Relaxed structures from a DFT study of cyclo[CH(SiCl2)CHCHCHCH] adsorbed on Si-terminated ZrSi2(021) (axes c < a < b)

They can include metastable forms and reference structures, such as a clean host or a free molecule. Learned potentials proposed many of the starting structures, and made any amorphous part.

A slab (C5Cl2H5Si37Zr18), relaxed in rev-vdW-DF2 with the first 30 atoms held:
67
Lattice="9.9472 0 0 -3.7619 9.2084 0 0 0 25" pbc="T T F"
Si 2.498 0.55 6
Si 4.559 3.619 6
Si 6.621 6.689 6
Si 7.399 1.712 6.352
Si -0.487 4.781 6.352
Si 1.575 7.851 6.352
Zr 9.669 0.187 7.045
Zr 1.783 3.256 7.045
Zr 3.845 6.326 7.045
Zr 4.782 1.242 7.301
Zr 6.844 4.311 7.301
Zr -1.041 7.381 7.301
Si -0.833 2.787 7.994
Si 1.229 5.856 7.994
Si 3.291 8.926 7.994
Si 2.007 0.879 8.345
Si 4.068 3.949 8.345
Si 6.13 7.018 8.345
Si 5.917 2.707 9.291
Si -1.969 5.777 9.291
Si 0.093 8.846 9.291
Si 8.756 0.8 9.642
Si 0.871 3.869 9.642
Si 2.932 6.939 9.642
Zr 3.141 2.345 10.335
Zr 5.202 5.414 10.335
Zr -2.683 8.484 10.335
Zr 6.14 0.33 10.591
Zr 8.202 3.4 10.591
Zr 0.316 6.469 10.591
Si 0.502 1.896 11.289
Si 2.587 4.982 11.278
Si 4.633 8.027 11.273
Si 5.447 3.045 11.641
Si -0.382 9.153 11.622
Si -2.465 6.106 11.657
Si 7.258 1.821 12.588
Si -0.627 4.867 12.584
Si 1.434 7.921 12.582
Si 2.178 2.925 12.924
Si 4.346 6.028 13.03
Si -3.601 9.072 12.978
Zr 4.582 1.363 13.57
Zr -1.248 7.506 13.611
Zr 6.655 4.467 13.665
Zr -0.426 2.491 13.927
Zr 1.679 5.525 13.867
Zr 3.728 8.63 13.851
Si 1.964 0.953 14.332
Si 3.999 3.972 14.413
Si 6.013 7.227 14.516
Si 6.943 1.935 14.916
Si -0.865 5.064 14.915
Si 1.2 8.092 14.918
C 3.086 4.446 16.11
H 2.379 5.303 16.192
H 4.884 5.816 16.242
C 4.531 4.784 16.319
Si 1.825 1.732 16.489
Cl -0.234 2.216 16.828
C 2.784 3.283 17.085
C 5.082 3.824 17.248
H 6.128 3.812 17.552
C 4.133 2.952 17.664
Cl 2.187 0.247 17.908
H 2.115 3.66 17.89
H 4.291 2.119 18.348

A slab (C5Cl2H5Si37Zr18), relaxed in rev-vdW-DF2 with the first 30 atoms held:
67
Lattice="9.9472 0 0 -3.7619 9.2084 0 0 0 25" pbc="T T F"
Si 2.498 0.55 6
Si 4.559 3.619 6
Si 6.621 6.689 6
Si 7.399 1.712 6.352
Si -0.487 4.781 6.352
Si 1.575 7.851 6.352
Zr 9.669 0.187 7.045
Zr 1.783 3.256 7.045
Zr 3.845 6.326 7.045
Zr 4.782 1.242 7.301
Zr 6.844 4.311 7.301
Zr -1.041 7.381 7.301
Si -0.833 2.787 7.994
Si 1.229 5.856 7.994
Si 3.291 8.926 7.994
Si 2.007 0.879 8.345
Si 4.068 3.949 8.345
Si 6.13 7.018 8.345
Si 5.917 2.707 9.291
Si -1.969 5.777 9.291
Si 0.093 8.846 9.291
Si 8.756 0.8 9.642
Si 0.871 3.869 9.642
Si 2.932 6.939 9.642
Zr 3.141 2.345 10.335
Zr 5.202 5.414 10.335
Zr -2.683 8.484 10.335
Zr 6.14 0.33 10.591
Zr 8.202 3.4 10.591
Zr 0.316 6.469 10.591
Si 0.501 1.892 11.295
Si 2.569 4.955 11.276
Si 4.615 8.014 11.324
Si 5.439 3.032 11.633
Si -2.456 6.084 11.615
Si -0.363 9.173 11.61
Si 7.287 1.769 12.598
Si -0.622 4.863 12.568
Si 1.48 7.957 12.591
Si 2.28 2.974 13.003
Si -3.605 9.07 13.025
Si 4.339 5.989 13.075
Zr -1.208 7.5 13.507
Zr 4.612 1.385 13.581
Zr 6.651 4.425 13.583
Zr -0.382 2.521 13.924
Zr 1.676 5.56 13.854
Zr 3.74 8.601 14.095
Si 1.958 0.873 14.291
Si 6.154 7.055 14.424
Si 3.9 4.012 14.536
Si 6.97 2.036 14.907
Si -0.882 5.107 14.884
Si 1.078 8.106 14.892
C 5.791 7.278 16.336
Si 1.163 0.673 16.425
H 3.891 6.004 16.421
C 4.324 7.004 16.441
C 8.286 0.073 16.696
C 3.637 8.183 16.711
Cl 0.311 2.609 16.796
H 6.432 6.552 16.86
H 2.579 8.25 16.95
C 5.916 8.725 16.888
H 8.022 1.041 17.115
Cl 2.628 0.406 17.887
H 6.06 8.629 17.992

A slab (C5Cl2H5Si37Zr18), relaxed in rev-vdW-DF2 with the first 30 atoms held:
67
Lattice="9.9472 0 0 -3.7619 9.2084 0 0 0 25" pbc="T T F"
Si 2.498 0.55 6
Si 4.559 3.619 6
Si 6.621 6.689 6
Si 7.399 1.712 6.352
Si -0.487 4.781 6.352
Si 1.575 7.851 6.352
Zr 9.669 0.187 7.045
Zr 1.783 3.256 7.045
Zr 3.845 6.326 7.045
Zr 4.782 1.242 7.301
Zr 6.844 4.311 7.301
Zr -1.041 7.381 7.301
Si -0.833 2.787 7.994
Si 1.229 5.856 7.994
Si 3.291 8.926 7.994
Si 2.007 0.879 8.345
Si 4.068 3.949 8.345
Si 6.13 7.018 8.345
Si 5.917 2.707 9.291
Si -1.969 5.777 9.291
Si 0.093 8.846 9.291
Si 8.756 0.8 9.642
Si 0.871 3.869 9.642
Si 2.932 6.939 9.642
Zr 3.141 2.345 10.335
Zr 5.202 5.414 10.335
Zr -2.683 8.484 10.335
Zr 6.14 0.33 10.591
Zr 8.202 3.4 10.591
Zr 0.316 6.469 10.591
Si 0.507 1.888 11.315
Si 2.574 4.958 11.274
Si 4.629 8.017 11.269
Si -0.4 9.177 11.635
Si 5.415 3.056 11.653
Si -2.483 6.108 11.653
Si 7.252 1.826 12.585
Si -0.647 4.87 12.577
Si 1.413 7.962 12.59
Si 2.278 2.966 13.048
Si 4.316 6.011 12.968
Si -3.591 9.058 13.024
Zr 4.591 1.387 13.601
Zr 6.62 4.458 13.645
Zr -1.25 7.5 13.6
Zr -0.405 2.496 13.927
Zr 1.671 5.568 13.863
Zr 3.727 8.626 13.859
Si 1.932 0.902 14.376
Si 3.92 4.136 14.533
Si 5.931 7.114 14.519
Si 6.985 1.947 14.912
Si -0.86 5.064 14.901
Si 1.184 8.111 14.929
Si 1.668 1.151 16.672
Cl -0.129 2.293 16.871
Cl 3.179 2.353 17.475
H 6.555 5.841 17.576
C 7.112 6.766 17.728
H 5.526 8.288 17.692
C 6.576 8.018 17.776
H -0.719 5.997 17.913
C -1.397 6.85 17.902
C -2.269 8.996 17.991
C -1.037 8.153 18.066
H -0.038 8.546 18.242
H 1.343 0.411 18.895

A slab (C5Cl2H5Si37Zr18), relaxed in rev-vdW-DF2 with the first 30 atoms held:
67
Lattice="9.9472 0 0 -3.7619 9.2084 0 0 0 25" pbc="T T F"
Si 2.498 0.55 6
Si 4.559 3.619 6
Si 6.621 6.689 6
Si 7.399 1.712 6.352
Si -0.487 4.781 6.352
Si 1.575 7.851 6.352
Zr 9.669 0.187 7.045
Zr 1.783 3.256 7.045
Zr 3.845 6.326 7.045
Zr 4.782 1.242 7.301
Zr 6.844 4.311 7.301
Zr -1.041 7.381 7.301
Si -0.833 2.787 7.994
Si 1.229 5.856 7.994
Si 3.291 8.926 7.994
Si 2.007 0.879 8.345
Si 4.068 3.949 8.345
Si 6.13 7.018 8.345
Si 5.917 2.707 9.291
Si -1.969 5.777 9.291
Si 0.093 8.846 9.291
Si 8.756 0.8 9.642
Si 0.871 3.869 9.642
Si 2.932 6.939 9.642
Zr 3.141 2.345 10.335
Zr 5.202 5.414 10.335
Zr -2.683 8.484 10.335
Zr 6.14 0.33 10.591
Zr 8.202 3.4 10.591
Zr 0.316 6.469 10.591
Si 0.503 1.898 11.3
Si 2.568 4.958 11.279
Si 4.621 8.015 11.301
Si 5.426 3.041 11.637
Si -2.456 6.085 11.622
Si -0.375 9.186 11.614
Si 7.268 1.806 12.572
Si -0.635 4.859 12.583
Si 1.443 7.959 12.581
Si 2.28 2.978 13.018
Si 4.325 5.991 13.04
Si -3.592 9.076 13.028
Zr -1.2 7.509 13.514
Zr 4.605 1.401 13.599
Zr 6.634 4.428 13.598
Zr 1.656 5.561 13.849
Zr -0.387 2.51 13.938
Zr 3.709 8.621 13.963
Si 1.955 0.872 14.32
Si 6.148 7.088 14.443
Si 3.886 4.059 14.562
Si 7.007 1.982 14.887
Si -0.907 5.116 14.905
Si 1.123 8.114 14.902
H 3.708 6.625 16.061
C 4.341 7.514 16.168
C 5.831 7.277 16.327
Si 1.248 0.676 16.508
Cl 0.103 2.493 16.734
H 6.074 6.318 16.819
C 3.972 8.53 17.129
C 6.33 8.448 17.221
H 2.942 8.828 17.333
C 5.065 9.021 17.779
Cl 2.804 0.915 17.883
H -2.935 8.075 18.006
H 8.806 0.569 18.563

A slab (C5Cl2H5Si37Zr18), relaxed in rev-vdW-DF2 with the first 30 atoms held:
67
Lattice="9.9472 0 0 -3.7619 9.2084 0 0 0 25" pbc="T T F"
Si 2.498 0.55 6
Si 4.559 3.619 6
Si 6.621 6.689 6
Si 7.399 1.712 6.352
Si -0.487 4.781 6.352
Si 1.575 7.851 6.352
Zr 9.669 0.187 7.045
Zr 1.783 3.256 7.045
Zr 3.845 6.326 7.045
Zr 4.782 1.242 7.301
Zr 6.844 4.311 7.301
Zr -1.041 7.381 7.301
Si -0.833 2.787 7.994
Si 1.229 5.856 7.994
Si 3.291 8.926 7.994
Si 2.007 0.879 8.345
Si 4.068 3.949 8.345
Si 6.13 7.018 8.345
Si 5.917 2.707 9.291
Si -1.969 5.777 9.291
Si 0.093 8.846 9.291
Si 8.756 0.8 9.642
Si 0.871 3.869 9.642
Si 2.932 6.939 9.642
Zr 3.141 2.345 10.335
Zr 5.202 5.414 10.335
Zr -2.683 8.484 10.335
Zr 6.14 0.33 10.591
Zr 8.202 3.4 10.591
Zr 0.316 6.469 10.591
Si 0.503 1.9 11.254
Si 2.554 4.958 11.273
Si 4.655 8.039 11.267
Si 5.433 3.029 11.634
Si -2.453 6.102 11.661
Si -0.416 9.186 11.655
Si 7.257 1.791 12.563
Si -0.655 4.91 12.637
Si 1.43 7.957 12.572
Si 4.276 5.974 12.934
Si 2.222 2.928 12.979
Si -3.534 9.129 13.018
Zr 4.574 1.367 13.613
Zr 6.629 4.395 13.653
Zr -1.236 7.557 13.678
Zr 3.735 8.613 13.836
Zr -0.383 2.497 13.863
Zr 1.671 5.575 13.862
Si 3.963 4 14.328
Si 6.069 7.062 14.28
Si 1.867 1.083 14.533
Si 7.051 1.912 14.897
Si 1.221 8.129 14.908
Si -0.74 4.981 15.02
C -2.605 7.216 15.915
C 6.685 4.945 16.159
C -2.04 5.843 16.222
C 5.83 7.168 16.196
H -2.075 8.111 16.266
Si 4.011 4.751 16.511
H 6.844 3.995 16.683
H 5.392 8.048 16.68
C 5.562 5.791 16.798
Cl 2.201 5.683 17.093
H -1.544 5.877 17.22
Cl 4.203 3.144 17.828
H 5.693 5.859 17.904
